Relaxed structures: Pn-3m Cu2O(110) on I-42d CuInSe2(110)

2 cells of Cu2O(110) on 1 of CuInSe2(110), with [1-11] along [1-11]; the film is strained by −3.2% and −3.5% in the plane and +5.5% along its normal. The learned potential PET-MAD placed the film on the substrate, for up to three pairs of terminations. DFT then relaxed up to 6 Å on each side of the interface, with the rest of the substrate held and the rest of the film rigid, and the same atoms of each slab alone.

The interface (75 Cu, 11 In, 32 O and 22 Se atoms), relaxed in r2SCAN+rVV10:
140
Lattice="7.1032 0 0 -2.3901 6.689 0 0 0 60.48" pbc="T T F"
Se 2.552 0.927 7.27
Se 4.715 4.078 7.437
In -1.908 6.515 8.142
Cu 2.667 3.074 8.159
Cu 3.309 0.126 9.379
Se 1.193 4.343 9.483
In 5.916 3.265 9.584
Se 5.732 0.689 9.715
Se 2.285 0.762 11.483
In 2.359 3.377 11.607
Cu 4.705 6.684 11.59
Se 4.801 4.273 11.741
Se 5.988 0.937 13.531
In 3.552 0 13.655
Cu -1.195 3.345 13.655
Se 1.099 4.08 13.778
Se 4.65 4.08 15.577
In 0 0 15.7
Cu 2.357 3.345 15.7
Se 2.436 0.937 15.824
Se 1.241 4.282 17.622
Cu 3.552 0 17.746
In -1.195 3.345 17.746
Se 5.845 0.735 17.87
Se 2.294 0.735 19.668
Cu 0 0 19.792
In 2.357 3.345 19.792
Se 4.793 4.282 19.915
Se 5.988 0.937 21.714
In 3.552 0 21.838
Cu -1.195 3.345 21.838
Se 1.099 4.08 21.961
Se 4.585 4.101 23.675
In 7.077 0.011 23.925
Cu 2.299 3.379 23.937
Se 2.413 0.962 23.967
In 5.829 3.323 25.82
Cu 1.168 6.598 25.769
Se 1.164 4.231 25.875
Se 5.826 0.723 26.119
Se 2.416 0.791 27.68
Se 4.46 4.32 27.779
Cu 0.11 0.091 28.042
In 1.811 3.482 28.421
Cu 4.324 2.485 29.172
Cu -0.24 5.766 29.188
O 0.009 1.057 29.981
Cu -0.348 2.842 30.208
O 2.516 4.652 30.229
Cu 1.825 1.297 30.495
O -0.843 4.585 30.537
Cu 1.933 6.369 30.537
O 3.706 1.415 30.624
Cu 4.37 4.674 30.6
Cu 6.702 0.483 31.682
Cu 2.058 3.949 31.863
Cu -0.267 5.521 32.002
Cu 4.398 2.288 32.061
Cu 4.485 4.914 33.441
O 3.964 6.672 33.435
Cu 2.126 1.495 33.506
O 1.596 3.243 33.496
O 5.054 3.172 33.522
O 0.3 6.448 33.487
Cu 2.133 6.547 33.492
Cu -0.227 3.2 33.561
Cu -0.232 0.682 35.062
Cu 4.498 2.354 35.061
Cu 2.125 4.027 35.062
Cu -0.249 5.698 35.061
O 0.305 1.447 36.643
Cu 2.131 1.518 36.643
O 3.958 1.592 36.643
Cu -0.237 3.193 36.642
O 2.662 4.791 36.643
O -0.789 4.937 36.643
Cu 4.488 4.863 36.643
Cu 2.119 6.538 36.642
Cu -0.232 0.681 38.224
Cu 4.498 2.354 38.225
Cu 2.125 4.026 38.224
Cu -0.249 5.699 38.225
Cu 2.136 1.521 39.805
O 5.035 3.119 39.806
Cu -0.242 3.191 39.806
O 1.585 3.264 39.806
Cu 4.493 4.865 39.805
O 0.289 6.463 39.806
Cu 2.114 6.535 39.806
O 3.941 6.609 39.806
Cu -0.232 0.682 41.388
Cu 4.498 2.354 41.387
Cu 2.125 4.027 41.388
Cu -0.249 5.698 41.387
O 0.305 1.447 42.97
Cu 2.131 1.518 42.969
O 3.958 1.592 42.969
Cu -0.237 3.193 42.969
O 2.662 4.791 42.97
O -0.789 4.937 42.969
Cu 4.488 4.863 42.969
Cu 2.119 6.538 42.969
Cu -0.232 0.681 44.55
Cu 2.125 4.026 44.55
Cu 4.498 2.354 44.551
Cu -0.249 5.699 44.551
Cu 2.136 1.521 46.132
O 5.035 3.119 46.133
Cu -0.242 3.191 46.132
O 1.585 3.264 46.132
Cu 4.493 4.865 46.132
O 0.289 6.463 46.133
Cu 2.114 6.535 46.132
O 3.941 6.609 46.132
Cu -0.232 0.682 47.714
Cu 4.498 2.354 47.713
Cu 2.125 4.027 47.714
Cu -0.249 5.698 47.713
O 0.293 1.442 49.287
Cu 2.124 1.535 49.287
O 3.954 1.597 49.284
Cu -0.233 3.197 49.286
O 2.65 4.786 49.287
O -0.793 4.941 49.284
Cu 4.48 4.879 49.287
Cu 2.123 6.541 49.286
Cu 6.789 0.569 50.793
Cu 2.043 3.913 50.793
Cu 4.513 2.389 50.86
Cu -0.234 5.734 50.86
Cu 4.49 0.053 52.247
Cu -0.257 3.397 52.247
Cu 2.302 1.584 52.252
Cu 4.659 4.928 52.252
O 5.064 3.18 52.4
O 0.317 6.524 52.4
O 1.569 3.261 52.485
O 3.925 6.606 52.485
Cu 0.191 1.324 53.231
Cu 2.548 4.669 53.231

The strained slab of Pn-3m Cu2O(110) alone (64 Cu and 32 O atoms), relaxed in r2SCAN+rVV10:
96
Lattice="7.1032 0 0 -2.3901 6.689 0 0 0 38.4" pbc="T T F"
Cu 0.091 6.154 7.401
Cu 5.094 3.204 7.499
O 4.079 1.762 7.942
O -0.945 4.711 7.974
Cu 4.603 0.035 8.184
O 0.507 1.404 8.201
Cu 2.277 1.662 8.184
O 2.557 4.968 8.198
Cu 0.13 3.179 8.485
Cu 4.355 5.21 8.489
Cu 4.436 2.265 9.734
Cu 2.121 4.125 9.75
Cu -0.45 5.413 9.725
Cu -0.137 0.71 9.754
Cu 2.151 1.445 11.25
Cu -0.228 3.148 11.249
Cu 4.451 4.854 11.249
O 0.216 6.354 11.202
O 5.031 3.103 11.276
O 1.617 3.203 11.278
Cu 2.046 6.522 11.254
O 3.88 6.61 11.281
Cu 6.864 0.659 12.842
Cu 4.491 2.33 12.841
Cu 2.118 4.003 12.842
Cu -0.256 5.675 12.841
O 0.298 1.423 14.424
Cu 2.124 1.495 14.424
O 3.951 1.569 14.423
Cu -0.244 3.17 14.423
O 2.655 4.768 14.424
Cu 4.481 4.839 14.424
O -0.796 4.913 14.423
Cu 2.112 6.514 14.423
Cu 6.864 0.658 16.004
Cu 4.491 2.331 16.005
Cu 2.118 4.003 16.004
Cu -0.256 5.675 16.005
Cu 2.129 1.497 17.586
O 5.028 3.095 17.587
Cu -0.249 3.167 17.587
O 1.578 3.241 17.586
Cu 4.486 4.842 17.586
O 0.282 6.44 17.587
Cu 2.107 6.512 17.587
O 3.934 6.585 17.586
Cu 6.864 0.659 19.169
Cu 4.491 2.33 19.167
Cu 2.118 4.003 19.169
Cu -0.256 5.675 19.167
Cu 2.124 1.495 20.75
O 3.951 1.569 20.749
Cu -0.244 3.17 20.749
Cu 4.481 4.839 20.75
O -0.796 4.913 20.749
Cu 2.112 6.514 20.749
O 0.298 1.423 20.75
O 2.655 4.768 20.75
Cu 6.864 0.658 22.33
Cu 4.491 2.331 22.332
Cu 2.118 4.003 22.33
Cu -0.256 5.675 22.332
Cu 2.129 1.497 23.912
O 5.028 3.095 23.913
Cu -0.249 3.167 23.913
O 1.578 3.241 23.912
Cu 4.486 4.842 23.912
O 0.282 6.44 23.913
Cu 2.107 6.512 23.913
O 3.934 6.585 23.912
Cu 6.864 0.659 25.495
Cu 4.491 2.33 25.493
Cu 2.118 4.003 25.495
Cu -0.256 5.675 25.493
O 0.286 1.418 27.067
Cu 2.116 1.511 27.068
O 3.947 1.574 27.064
Cu -0.24 3.173 27.067
O 2.643 4.763 27.067
O -0.8 4.918 27.064
Cu 4.473 4.856 27.068
Cu 2.116 6.518 27.067
Cu 6.782 0.545 28.573
Cu 4.506 2.366 28.641
Cu 2.036 3.889 28.573
Cu -0.241 5.71 28.641
Cu 4.483 0.029 30.027
Cu 2.295 1.56 30.032
Cu -0.264 3.374 30.027
Cu 4.652 4.905 30.032
O 5.057 3.156 30.18
O 0.31 6.501 30.18
O 1.561 3.238 30.265
O 3.918 6.582 30.265
Cu 0.184 1.301 31.011
Cu 2.541 4.646 31.011
